Relaxed structures from a DFT study of an adlayer of N(CH3)2 on Si-terminated NbSi2(10-12)

They can include metastable forms and reference structures, such as a clean host or a free molecule. Learned potentials proposed many of the starting structures, and made any amorphous part.

A slab (C18H54N9Nb27Si60), relaxed in rev-vdW-DF2 with the first 45 atoms held:
168
Lattice="14.3393 0 0 -4.658 10.7008 0 0 0 25" pbc="T T F"
Si 10.837 1.617 6
Si 6.56 2.243 6.037
Si -0.275 5.184 6
Si 9.787 5.81 6.037
Si 2.952 8.751 6
Si -1.325 9.377 6.037
Si 13.782 0.504 6.487
Si 2.67 4.071 6.487
Si 5.897 7.638 6.487
Nb 8.364 0.541 6.881
Si 4.105 1.081 6.863
Nb 11.592 4.108 6.881
Si 7.332 4.648 6.863
Nb 0.479 7.674 6.881
Si 10.559 8.215 6.863
Nb 0.284 2.986 7.313
Nb 3.511 6.553 7.313
Nb 6.738 10.12 7.313
Nb 1.702 0.082 7.744
Nb 4.929 3.648 7.744
Nb 8.156 7.215 7.744
Si 9.119 3.031 7.763
Si -1.993 6.598 7.763
Si 1.234 10.165 7.763
Si 12.238 1.901 8.138
Si 1.126 5.468 8.138
Si 4.353 9.035 8.138
Si 6.803 2.023 8.588
Si 2.526 2.649 8.626
Si 10.03 5.59 8.588
Si 5.753 6.216 8.626
Si -1.082 9.157 8.588
Si 8.981 9.783 8.626
Si 9.748 0.911 9.076
Si -1.364 4.478 9.076
Si 1.863 8.045 9.076
Nb 4.331 0.947 9.47
Si 0.071 1.487 9.451
Nb 7.558 4.514 9.47
Si 3.298 5.054 9.451
Nb 10.785 8.081 9.47
Si 6.525 8.621 9.451
Nb 10.589 3.393 9.901
Nb -0.523 6.96 9.901
Nb 2.704 10.526 9.901
Nb 12.007 0.494 10.284
Si 5.079 3.457 10.313
Nb 0.897 4.062 10.288
Si 8.302 7.024 10.314
Nb 4.122 7.626 10.279
Si -2.809 10.594 10.315
Si 8.217 2.277 10.699
Si 11.446 5.845 10.696
Si 0.331 9.411 10.7
Si 12.835 3.059 11.164
Si 1.726 6.623 11.163
Si 4.95 10.191 11.161
Si 2.692 2.454 11.296
Si 5.926 6.019 11.288
Si 9.144 9.583 11.285
Si 5.72 1.33 11.761
Si 8.947 4.896 11.754
Si -2.157 8.461 11.751
Nb 0.3 1.398 12.009
Nb 3.537 4.963 11.996
Nb 6.754 8.53 12.005
Si 10.418 1.845 12.136
Si -0.701 5.419 12.137
Si 2.527 8.977 12.126
Nb 3.342 0.192 12.357
Nb 6.571 3.756 12.358
Nb 9.801 7.32 12.352
Si 12.294 0.446 12.893
Nb 8.004 0.763 12.855
Si 1.191 4.041 12.903
Nb 11.232 4.344 12.855
Si 4.398 7.581 12.877
Nb 0.127 7.898 12.855
Si 4.167 2.763 13.241
Si 7.393 6.32 13.239
Si -3.732 9.879 13.226
Si 8.877 3.162 13.466
Si -2.235 6.741 13.481
Si 0.993 10.29 13.469
Si -0.95 3.147 13.879
Si 2.297 6.637 13.896
Si 5.501 10.246 13.889
H 2.78 0.631 14.637
H 6.014 4.151 14.645
H 9.28 7.663 14.644
N 9.99 3.736 14.828
N -1.162 7.424 14.825
N 6.744 0.127 14.857
N 3.822 2.429 14.941
N 7.065 5.955 14.938
N -4.09 9.512 14.917
H -1.715 9.442 15.007
H 9.372 5.714 15.123
H 4.936 6.778 15.118
H 6.146 2.115 15.159
H 1.548 2.683 15.225
H 8.034 9.891 15.197
H -0.52 5.453 15.321
C 3.475 1.105 15.375
H 9.514 1.764 15.446
H 11.245 2.085 15.387
C 6.707 4.634 15.379
C 9.951 8.184 15.373
H 3.332 9.168 15.382
H 4.324 0.425 15.533
H 7.55 3.946 15.548
H 10.82 7.531 15.55
H 1.604 8.837 15.478
H 0.596 0.774 15.582
C 10.276 2.529 15.641
N -0.484 3.078 15.596
N 2.9 6.471 15.578
H 7.232 7.906 15.642
C -1.336 8.636 15.627
N 5.987 10.166 15.604
C 6.575 1.293 15.732
H 3.95 4.384 15.668
C 9.793 4.894 15.702
C 2.368 9.608 15.658
C -0.94 6.347 15.797
C 0.883 2.98 16.044
C 3.968 3.356 16.043
C 4.248 6.793 15.971
C 7.241 6.887 16.032
C 7.37 10.198 16.013
C -3.968 10.469 15.993
H 7.546 1.618 16.139
H 10.754 5.222 16.125
H -0.362 8.925 16.056
H 12.322 0.52 16.326
H 2.918 1.156 16.322
H 6.149 4.699 16.323
H -1.891 6.082 16.293
H 9.391 8.239 16.317
H 12.073 3.837 16.416
H 1.229 3.954 16.424
H 8.835 0.09 16.5
H 9.121 4.658 16.548
H 4.319 7.786 16.458
H -2.025 8.461 16.474
H 5.915 1.065 16.591
H 4.887 3.178 16.631
H 1.194 5.776 16.584
H -0.276 6.72 16.582
H 8.172 6.71 16.6
H -3.021 10.378 16.552
H 10.247 2.779 16.711
C -1.325 3.394 16.733
H 4.602 6.057 16.718
H 2.363 9.85 16.731
H 9.57 10.325 16.734
H 3.131 3.241 16.751
C 2.117 6.311 16.782
H 6.423 6.797 16.762
C 5.164 10.422 16.77
H 0.987 2.261 16.881
H 7.542 9.536 16.886
H 1.873 7.28 17.272
H 10.3 0.484 17.415
H 12.798 2.498 17.351
H -0.813 4.121 17.395
H 5.04 9.513 17.395
H 2.688 5.718 17.523

A slab (C20H60N10Nb27Si60), relaxed in rev-vdW-DF2 with the first 45 atoms held:
177
Lattice="14.3393 0 0 -4.658 10.7008 0 0 0 25" pbc="T T F"
Si 10.837 1.617 6
Si 6.56 2.243 6.037
Si -0.275 5.184 6
Si 9.787 5.81 6.037
Si 2.952 8.751 6
Si -1.325 9.377 6.037
Si 13.782 0.504 6.487
Si 2.67 4.071 6.487
Si 5.897 7.638 6.487
Nb 8.364 0.541 6.881
Si 4.105 1.081 6.863
Nb 11.592 4.108 6.881
Si 7.332 4.648 6.863
Nb 0.479 7.674 6.881
Si 10.559 8.215 6.863
Nb 0.284 2.986 7.313
Nb 3.511 6.553 7.313
Nb 6.738 10.12 7.313
Nb 1.702 0.082 7.744
Nb 4.929 3.648 7.744
Nb 8.156 7.215 7.744
Si 9.119 3.031 7.763
Si -1.993 6.598 7.763
Si 1.234 10.165 7.763
Si 12.238 1.901 8.138
Si 1.126 5.468 8.138
Si 4.353 9.035 8.138
Si 6.803 2.023 8.588
Si 2.526 2.649 8.626
Si 10.03 5.59 8.588
Si 5.753 6.216 8.626
Si -1.082 9.157 8.588
Si 8.981 9.783 8.626
Si 9.748 0.911 9.076
Si -1.364 4.478 9.076
Si 1.863 8.045 9.076
Nb 4.331 0.947 9.47
Si 0.071 1.487 9.451
Nb 7.558 4.514 9.47
Si 3.298 5.054 9.451
Nb 10.785 8.081 9.47
Si 6.525 8.621 9.451
Nb 10.589 3.393 9.901
Nb -0.523 6.96 9.901
Nb 2.704 10.526 9.901
Nb 12.018 0.492 10.292
Si 5.101 3.43 10.323
Nb 0.9 4.076 10.339
Si 8.33 7.029 10.305
Nb 4.133 7.649 10.254
Si -2.764 10.575 10.343
Si 8.224 2.256 10.717
Si 11.447 5.872 10.69
Si 0.362 9.421 10.724
Si 2.697 2.415 11.237
Si 12.828 3.056 11.15
Si 5.898 5.981 11.202
Si 1.718 6.647 11.234
Si 4.945 10.218 11.185
Si 9.193 9.596 11.322
Si 8.972 4.936 11.682
Si 5.787 1.346 11.777
Si -2.108 8.495 11.776
Nb 0.301 1.413 11.988
Nb 3.509 4.993 12.026
Nb 6.757 8.547 11.984
Si -0.735 5.487 12.101
Si 10.482 1.823 12.163
Si 2.565 9.049 12.173
Nb 3.479 0.207 12.412
Nb 6.637 3.788 12.385
Nb 9.84 7.346 12.371
Nb 11.223 4.422 12.811
Si 4.375 7.479 12.78
Si 12.246 0.279 12.906
Nb 0.192 7.996 12.898
Nb 8.055 0.832 12.951
Si 4.214 2.791 13.038
Si 0.848 3.954 13.014
Si 7.42 6.286 13.019
Si -3.526 9.929 13.24
Si 8.968 3.12 13.471
Si -2.019 6.725 13.707
Si 13.016 2.597 13.781
Si 1.108 10.351 13.791
Si 5.063 9.66 13.87
H 8.784 8.313 14.098
Si 2.264 5.373 14.334
N 3.663 1.763 14.438
N 6.914 5.317 14.481
H 10.175 5.317 14.516
H 4.801 5.354 14.457
H 1.605 1.223 14.588
H 10.224 7.243 14.55
N 1.474 7.012 14.703
H 1.934 2.921 14.836
C 9.64 8.168 14.808
H 10.74 1.42 14.942
H 11.482 4.086 14.918
H 7.123 8.041 14.9
H 2.637 8.828 14.911
N -3.903 9.35 14.889
C 2.328 1.919 15.018
N 8.759 2.151 15.012
H 5.654 1.959 15.099
C 5.634 5.555 15.135
H 3.558 7.359 15.088
H -1.368 9.53 15.137
C 10.994 5.057 15.241
C 2.58 7.809 15.304
H 13.328 0.237 15.409
H 8.702 4.601 15.36
N -2.416 6.131 15.382
C 4.644 2.131 15.481
C 7.936 5.349 15.544
H -0.138 5.908 15.509
H 5.545 6.586 15.509
N 5.499 9.164 15.542
N 0.629 10.077 15.507
N 13.121 2.319 15.554
H 8.419 6.325 15.633
C 9.996 1.749 15.674
H 6.981 3.087 15.656
H 4.515 3.194 15.743
C 0.464 6.788 15.753
H -0.195 7.652 15.808
H 9.184 7.926 15.777
C 6.777 8.558 15.804
H 5.56 4.869 15.99
C -0.717 9.859 15.961
C 13.067 1.005 16.148
H 2.385 1.772 16.106
C 7.816 2.517 16.068
H 0.809 3.63 16.115
N 2.525 4.851 16.059
H 7.538 9.305 16.093
H -1.221 4.318 16.232
H 10.483 4.799 16.179
H 1.3 0.107 16.322
H 10.403 2.591 16.258
C -3.646 9.759 16.26
H 2.469 10.571 16.3
H 3.503 0.062 16.42
H 9.796 0.938 16.379
H 4.497 1.55 16.399
H 2.466 7.851 16.392
H 7.477 5.129 16.518
H 12.066 0.77 16.56
H 7.432 1.627 16.574
C -1.398 3.304 16.603
H 6.709 7.823 16.63
H 4.077 6.19 16.688
C -2.368 6.648 16.739
H 0.924 6.65 16.746
H -2.867 9.158 16.744
H 3.941 10.018 16.671
C 1.475 10.293 16.651
H 8.321 3.126 16.84
C 1.519 4.105 16.79
H -1.819 7.587 16.792
H -0.723 9.104 16.769
C 4.849 9.436 16.804
H 9.778 9.625 16.862
H 13.773 0.954 16.995
H 11.933 3.258 17.062
C 3.372 5.458 17.076
H 10.953 6.837 17.132
H 5.75 0.401 17.308
H 4.578 8.491 17.321
H 1.552 9.389 17.287
H -0.691 3.105 17.429
H 1.987 3.316 17.417
H -1.876 5.936 17.432
H 0.955 4.76 17.486
H 5.516 9.99 17.497
H 3.944 4.677 17.623
H 2.754 5.979 17.841

A slab (C20H60N10Nb27Si60), relaxed in rev-vdW-DF2 with the first 45 atoms held:
177
Lattice="14.3393 0 0 -4.658 10.7008 0 0 0 25" pbc="T T F"
Si 10.837 1.617 6
Si 6.56 2.243 6.037
Si -0.275 5.184 6
Si 9.787 5.81 6.037
Si 2.952 8.751 6
Si -1.325 9.377 6.037
Si 13.782 0.504 6.487
Si 2.67 4.071 6.487
Si 5.897 7.638 6.487
Nb 8.364 0.541 6.881
Si 4.105 1.081 6.863
Nb 11.592 4.108 6.881
Si 7.332 4.648 6.863
Nb 0.479 7.674 6.881
Si 10.559 8.215 6.863
Nb 0.284 2.986 7.313
Nb 3.511 6.553 7.313
Nb 6.738 10.12 7.313
Nb 1.702 0.082 7.744
Nb 4.929 3.648 7.744
Nb 8.156 7.215 7.744
Si 9.119 3.031 7.763
Si -1.993 6.598 7.763
Si 1.234 10.165 7.763
Si 12.238 1.901 8.138
Si 1.126 5.468 8.138
Si 4.353 9.035 8.138
Si 6.803 2.023 8.588
Si 2.526 2.649 8.626
Si 10.03 5.59 8.588
Si 5.753 6.216 8.626
Si -1.082 9.157 8.588
Si 8.981 9.783 8.626
Si 9.748 0.911 9.076
Si -1.364 4.478 9.076
Si 1.863 8.045 9.076
Nb 4.331 0.947 9.47
Si 0.071 1.487 9.451
Nb 7.558 4.514 9.47
Si 3.298 5.054 9.451
Nb 10.785 8.081 9.47
Si 6.525 8.621 9.451
Nb 10.589 3.393 9.901
Nb -0.523 6.96 9.901
Nb 2.704 10.526 9.901
Nb 12.013 0.499 10.294
Si 5.081 3.432 10.32
Nb 0.91 4.076 10.308
Si 8.284 7.018 10.308
Si -2.807 10.596 10.325
Nb 4.115 7.644 10.362
Si 8.22 2.257 10.713
Si 11.431 5.861 10.677
Si 0.26 9.423 10.694
Si 12.848 3.068 11.136
Si 4.983 10.24 11.118
Si 5.933 5.985 11.212
Si 2.709 2.43 11.298
Si 1.741 6.62 11.251
Si 9.164 9.587 11.277
Si 8.963 4.91 11.711
Si -2.215 8.485 11.742
Si 5.736 1.254 11.857
Nb 0.298 1.41 11.999
Nb 3.53 4.872 12.007
Nb 6.755 8.534 11.981
Si 2.361 9.043 11.983
Si 10.486 1.853 12.118
Si -0.695 5.41 12.135
Nb 6.604 3.716 12.349
Nb 3.344 0.171 12.395
Nb 9.77 7.329 12.372
Nb 11.223 4.348 12.803
Si 12.328 0.442 12.891
Nb 8.095 0.739 12.867
Si 1.135 4.004 12.929
Nb 0.032 7.94 12.87
Si 4.392 8.414 12.97
Si 4.255 2.664 13.244
Si 7.412 6.309 13.195
Si -3.729 9.932 13.273
Si 8.951 3.182 13.414
Si -2.289 6.712 13.377
H 5.124 5.938 13.515
Si 1.038 10.139 13.729
Si -1.07 3.045 13.834
Si 5.632 10.338 13.939
H 3.622 5.081 14.136
Si 1.745 6.565 14.099
C 4.321 5.957 14.271
N 3.602 7.232 14.278
H 2.593 0.714 14.396
H 10.049 7.376 14.429
H 8.43 8.288 14.438
H 6.165 4.072 14.57
H 6.726 1.964 14.776
N 10.001 3.792 14.829
H 8.215 0.871 14.909
N 7.14 5.94 14.929
N -1.359 7.179 14.858
C 9.426 8.21 14.911
N 10.13 9.454 14.941
H 0.792 1.262 14.997
N 3.998 2.204 14.952
H 10.76 1.823 15.055
C 3.359 0.94 15.192
H 1.552 2.828 15.204
H -1.939 5.173 15.233
H 9.286 5.733 15.245
H 4.781 5.751 15.238
H -1.875 9.172 15.222
H 4.034 0.088 15.295
C 7.164 1.107 15.308
C 6.843 4.59 15.313
H 8.055 10.352 15.336
N 1.63 10.665 15.345
N -0.549 2.778 15.512
H 7.706 3.928 15.466
C 0.759 2.173 15.604
H -0.246 5.488 15.586
C -1.246 5.923 15.638
C 3.764 7.93 15.572
H 4.773 8.347 15.619
H 3.024 8.738 15.619
C 10.341 2.63 15.66
H 2.659 4.196 15.675
H 6.858 7.896 15.661
N 5.996 10.237 15.688
C 9.774 4.908 15.755
N 1.709 6.046 15.824
C -1.749 8.242 15.771
H 9.288 7.792 15.919
C 6.942 6.867 16.026
H 2.776 0.995 16.124
H 4.608 3.849 16.111
H 9.445 2.271 16.197
C 4.481 2.773 16.192
H 10.732 5.244 16.175
C 7.346 10.377 16.171
H 7.442 1.452 16.318
H 6.284 4.588 16.262
H -2.683 7.98 16.293
C -4.03 9.975 16.293
H 11.072 2.91 16.422
C 2.38 4.935 16.429
H 3.632 7.24 16.41
H 0.787 7.823 16.388
H 5.438 2.347 16.538
H -3.009 10.324 16.485
H 4.038 10.308 16.496
H 14.284 0.09 16.552
H 1 1.926 16.649
H 9.144 4.595 16.612
H 6.007 6.63 16.572
H -0.987 8.373 16.552
H 12.14 0.637 16.707
H -1.515 6.122 16.686
H 0.322 9.654 16.654
C 1.202 10.301 16.687
C -0.992 3.242 16.811
H 12.475 3.892 16.75
H 7.751 6.815 16.785
C 5.082 10.323 16.811
C 1.231 6.942 16.852
H 7.606 9.569 16.886
H 3.74 2.593 16.994
H 3.294 5.252 16.986
H 10.12 9.163 17.015
H 1.733 4.432 17.175
H 5.579 0.489 17.281
H -0.2 3.822 17.32
H 1.99 9.765 17.251
H 9.915 0.544 17.4
H 13.093 2.395 17.483
H 0.475 6.451 17.496
H 2.045 7.279 17.527
H 5.235 9.472 17.509

A slab (C20H60N10Nb27Si60), relaxed in rev-vdW-DF2 with the first 45 atoms held:
177
Lattice="14.3393 0 0 -4.658 10.7008 0 0 0 25" pbc="T T F"
Si 10.837 1.617 6
Si 6.56 2.243 6.037
Si -0.275 5.184 6
Si 9.787 5.81 6.037
Si 2.952 8.751 6
Si -1.325 9.377 6.037
Si 13.782 0.504 6.487
Si 2.67 4.071 6.487
Si 5.897 7.638 6.487
Nb 8.364 0.541 6.881
Si 4.105 1.081 6.863
Nb 11.592 4.108 6.881
Si 7.332 4.648 6.863
Nb 0.479 7.674 6.881
Si 10.559 8.215 6.863
Nb 0.284 2.986 7.313
Nb 3.511 6.553 7.313
Nb 6.738 10.12 7.313
Nb 1.702 0.082 7.744
Nb 4.929 3.648 7.744
Nb 8.156 7.215 7.744
Si 9.119 3.031 7.763
Si -1.993 6.598 7.763
Si 1.234 10.165 7.763
Si 12.238 1.901 8.138
Si 1.126 5.468 8.138
Si 4.353 9.035 8.138
Si 6.803 2.023 8.588
Si 2.526 2.649 8.626
Si 10.03 5.59 8.588
Si 5.753 6.216 8.626
Si -1.082 9.157 8.588
Si 8.981 9.783 8.626
Si 9.748 0.911 9.076
Si -1.364 4.478 9.076
Si 1.863 8.045 9.076
Nb 4.331 0.947 9.47
Si 0.071 1.487 9.451
Nb 7.558 4.514 9.47
Si 3.298 5.054 9.451
Nb 10.785 8.081 9.47
Si 6.525 8.621 9.451
Nb 10.589 3.393 9.901
Nb -0.523 6.96 9.901
Nb 2.704 10.526 9.901
Nb 12.018 0.492 10.292
Si 5.102 3.43 10.324
Nb 0.9 4.076 10.338
Si 8.331 7.029 10.305
Nb 4.133 7.65 10.254
Si -2.764 10.575 10.344
Si 8.225 2.256 10.718
Si 11.447 5.872 10.69
Si 0.362 9.422 10.723
Si 2.698 2.415 11.237
Si 12.829 3.056 11.151
Si 5.898 5.981 11.201
Si 1.719 6.647 11.233
Si 4.945 10.219 11.185
Si 9.194 9.597 11.324
Si 8.973 4.936 11.683
Si 5.788 1.347 11.776
Si -2.108 8.495 11.774
Nb 0.303 1.413 11.989
Nb 3.509 4.993 12.026
Nb 6.757 8.548 11.984
Si -0.734 5.486 12.102
Si 10.482 1.824 12.163
Si 2.565 9.049 12.173
Nb 3.481 0.208 12.412
Nb 6.639 3.788 12.386
Nb 9.841 7.347 12.371
Nb 11.224 4.423 12.812
Si 4.374 7.477 12.78
Si 12.248 0.28 12.906
Nb 0.192 7.997 12.895
Nb 8.054 0.834 12.951
Si 4.216 2.791 13.037
Si 0.852 3.953 13.013
Si 7.42 6.287 13.016
Si -3.52 9.931 13.242
Si 8.971 3.119 13.476
Si -2.019 6.726 13.705
Si 13.019 2.602 13.782
Si 1.108 10.352 13.789
Si 5.055 9.655 13.868
H 8.795 8.316 14.098
Si 2.267 5.375 14.332
N 3.675 1.767 14.44
N 6.912 5.32 14.48
H 10.178 5.319 14.515
H 4.8 5.358 14.465
H 1.62 1.22 14.596
H 10.229 7.244 14.56
N 1.475 7.014 14.698
H 1.942 2.92 14.839
C 9.647 8.17 14.812
H 10.74 1.395 14.938
H 11.484 4.088 14.919
H 7.126 8.051 14.879
H 2.64 8.828 14.909
N -3.893 9.351 14.892
C 2.34 1.92 15.024
N 8.767 2.15 15.02
H 5.667 1.976 15.095
C 5.635 5.562 15.138
H 3.558 7.358 15.094
C 10.997 5.059 15.241
H -1.347 9.535 15.167
H 8.708 4.615 15.349
C 2.58 7.81 15.303
H 13.352 0.248 15.41
N -2.413 6.132 15.381
C 4.657 2.142 15.479
C 7.938 5.358 15.539
H -0.135 5.905 15.501
H 5.548 6.595 15.508
N 5.498 9.158 15.538
N 0.649 10.093 15.51
N 13.126 2.328 15.555
H 8.415 6.338 15.625
C 10.005 1.735 15.673
H 6.997 3.092 15.681
H 4.522 3.205 15.739
C 0.461 6.79 15.744
H -0.204 7.65 15.789
H 9.186 7.935 15.781
C 6.786 8.568 15.785
H 5.564 4.88 15.997
C -0.689 9.865 15.985
C 13.088 1.014 16.15
H 2.401 1.776 16.111
C 7.842 2.533 16.086
H 0.808 3.634 16.108
N 2.524 4.854 16.058
H 7.543 9.324 16.06
H -1.224 4.326 16.235
H 10.485 4.802 16.18
H 1.321 0.107 16.321
H 10.426 2.573 16.253
C -3.63 9.761 16.261
H 2.496 10.613 16.26
H 9.799 0.928 16.381
H 4.516 1.562 16.399
H 2.459 7.854 16.391
H 3.532 0.065 16.45
H 7.485 5.135 16.514
H 12.091 0.771 16.568
H 7.473 1.65 16.616
C -1.397 3.312 16.605
H 6.738 7.835 16.615
C 1.513 10.325 16.636
H 4.076 6.192 16.691
C -2.364 6.653 16.737
H 0.915 6.661 16.741
H -2.852 9.157 16.744
H 3.937 9.981 16.689
H 8.361 3.156 16.837
C 1.516 4.109 16.786
H -1.811 7.59 16.788
H -0.68 9.107 16.791
C 4.858 9.417 16.808
H 9.795 9.631 16.866
H 13.799 0.97 16.993
H 11.934 3.261 17.064
C 3.37 5.461 17.077
H 10.957 6.846 17.128
H 5.793 0.431 17.296
H 4.612 8.466 17.326
H 1.615 9.426 17.276
H -0.689 3.114 17.43
H 1.981 3.321 17.416
H -1.875 5.941 17.432
H 0.95 4.765 17.48
H 5.523 9.982 17.494
H 3.94 4.68 17.626
H 2.751 5.983 17.84

A slab (C20H60N10Nb27Si60), relaxed in rev-vdW-DF2 with the first 45 atoms held:
177
Lattice="14.3393 0 0 -4.658 10.7008 0 0 0 25" pbc="T T F"
Si 10.837 1.617 6
Si 6.56 2.243 6.037
Si -0.275 5.184 6
Si 9.787 5.81 6.037
Si 2.952 8.751 6
Si -1.325 9.377 6.037
Si 13.782 0.504 6.487
Si 2.67 4.071 6.487
Si 5.897 7.638 6.487
Nb 8.364 0.541 6.881
Si 4.105 1.081 6.863
Nb 11.592 4.108 6.881
Si 7.332 4.648 6.863
Nb 0.479 7.674 6.881
Si 10.559 8.215 6.863
Nb 0.284 2.986 7.313
Nb 3.511 6.553 7.313
Nb 6.738 10.12 7.313
Nb 1.702 0.082 7.744
Nb 4.929 3.648 7.744
Nb 8.156 7.215 7.744
Si 9.119 3.031 7.763
Si -1.993 6.598 7.763
Si 1.234 10.165 7.763
Si 12.238 1.901 8.138
Si 1.126 5.468 8.138
Si 4.353 9.035 8.138
Si 6.803 2.023 8.588
Si 2.526 2.649 8.626
Si 10.03 5.59 8.588
Si 5.753 6.216 8.626
Si -1.082 9.157 8.588
Si 8.981 9.783 8.626
Si 9.748 0.911 9.076
Si -1.364 4.478 9.076
Si 1.863 8.045 9.076
Nb 4.331 0.947 9.47
Si 0.071 1.487 9.451
Nb 7.558 4.514 9.47
Si 3.298 5.054 9.451
Nb 10.785 8.081 9.47
Si 6.525 8.621 9.451
Nb 10.589 3.393 9.901
Nb -0.523 6.96 9.901
Nb 2.704 10.526 9.901
Nb 12.013 0.497 10.299
Si 5.078 3.433 10.313
Nb 0.913 4.076 10.326
Si 8.285 7.022 10.305
Si -2.812 10.602 10.332
Nb 4.115 7.641 10.357
Si 8.224 2.254 10.709
Si 11.428 5.858 10.674
Si 0.266 9.433 10.683
Si 4.983 10.236 11.123
Si 12.847 3.068 11.154
Si 5.927 5.991 11.224
Si 1.739 6.62 11.243
Si 2.702 2.424 11.3
Si 9.167 9.591 11.284
Si 8.968 4.911 11.715
Si -2.215 8.496 11.715
Si 5.74 1.258 11.838
Nb 0.29 1.395 12.026
Nb 3.532 4.881 11.982
Nb 6.756 8.536 11.984
Si 2.369 9.037 11.978
Si 10.498 1.854 12.123
Si -0.706 5.402 12.128
Nb 6.61 3.72 12.336
Nb 3.352 0.172 12.407
Nb 9.766 7.328 12.362
Nb 11.227 4.358 12.816
Nb 0.032 7.936 12.832
Si 12.324 0.431 12.904
Nb 8.089 0.738 12.863
Si 1.144 4.04 12.974
Si 4.382 8.383 12.975
Si 4.28 2.712 13.195
Si 7.413 6.312 13.177
Si -3.731 9.885 13.312
Si 8.952 3.17 13.402
Si -2.295 6.745 13.354
H 5.121 5.937 13.63
Si 1.038 10.164 13.71
Si -1.038 3.102 13.901
Si 5.633 10.325 13.946
H 3.575 5.077 14.119
Si 1.681 6.563 14.145
C 4.267 5.944 14.321
N 3.551 7.223 14.299
H 9.006 7.756 14.272
H 3.754 0.175 14.525
H 2.209 1.159 14.484
H 6.109 4.071 14.534
H 6.784 1.958 14.677
N 9.984 3.751 14.829
N -1.348 7.237 14.809
H 8.17 0.74 14.908
N 3.942 2.283 14.889
N 7.106 5.927 14.894
C 3.199 1.065 14.963
H 10.834 1.816 15.039
N 10.248 9.344 14.998
C 9.722 8.013 15.109
H -1.799 9.256 15.099
H 0.423 1.171 15.166
H -1.914 5.263 15.194
C 7.138 1.096 15.268
C 6.783 4.586 15.283
H 4.644 5.714 15.321
H 9.204 5.658 15.268
H 10.5 7.249 15.253
N 6.154 0.05 15.361
H 8.104 10.14 15.358
H 7.635 3.916 15.459
C 10.318 2.569 15.639
N -0.727 2.835 15.64
H 2.353 4.06 15.564
C 3.714 7.947 15.578
H 6.918 7.898 15.584
H 4.723 8.364 15.623
C -1.224 8.464 15.574
H -0.177 8.768 15.612
H 2.975 8.761 15.615
C -1.333 6.059 15.683
N 6.02 10.201 15.69
C 9.718 4.843 15.769
H -0.332 5.657 15.849
N 1.644 6.021 15.859
H 3.051 0.747 16.004
C 0.286 1.877 15.993
C 6.923 6.873 15.973
H 9.051 7.946 15.978
H 9.403 2.139 16.078
H 1.26 2.341 16.237
C 4.445 2.759 16.159
H 4.481 3.846 16.186
H 6.203 4.599 16.219
H 10.662 5.207 16.197
C 7.38 10.299 16.17
H 7.432 1.486 16.257
H 5.45 2.385 16.414
C 2.142 4.774 16.372
H 3.575 7.269 16.426
C -3.782 9.751 16.367
H -3.09 10.587 16.435
H 10.961 2.854 16.472
H 5.953 6.704 16.482
H 4.071 10.341 16.521
H 12.234 0.594 16.616
H 9.096 4.498 16.619
H -1.813 6.319 16.644
H -1.566 8.313 16.614
H 12.297 4.122 16.712
H 0.99 7.861 16.655
C 1.089 10.458 16.734
H 7.696 6.777 16.764
H 0.019 10.235 16.832
C 5.12 10.318 16.823
H -0.039 1.316 16.882
C -1.241 3.404 16.869
H -3.33 8.907 16.914
H 9.642 10.016 16.917
H 3.761 2.446 16.968
H 3.062 4.938 16.976
C 1.293 6.868 16.983
H 7.564 9.546 16.963
H 1.412 4.309 17.06
H 1.654 9.622 17.188
H 9.991 0.53 17.413
H 5.933 0.639 17.369
H -0.443 3.916 17.442
H 12.712 2.603 17.536
H 5.25 9.46 17.516
H 0.463 6.431 17.574
H 2.144 6.987 17.687
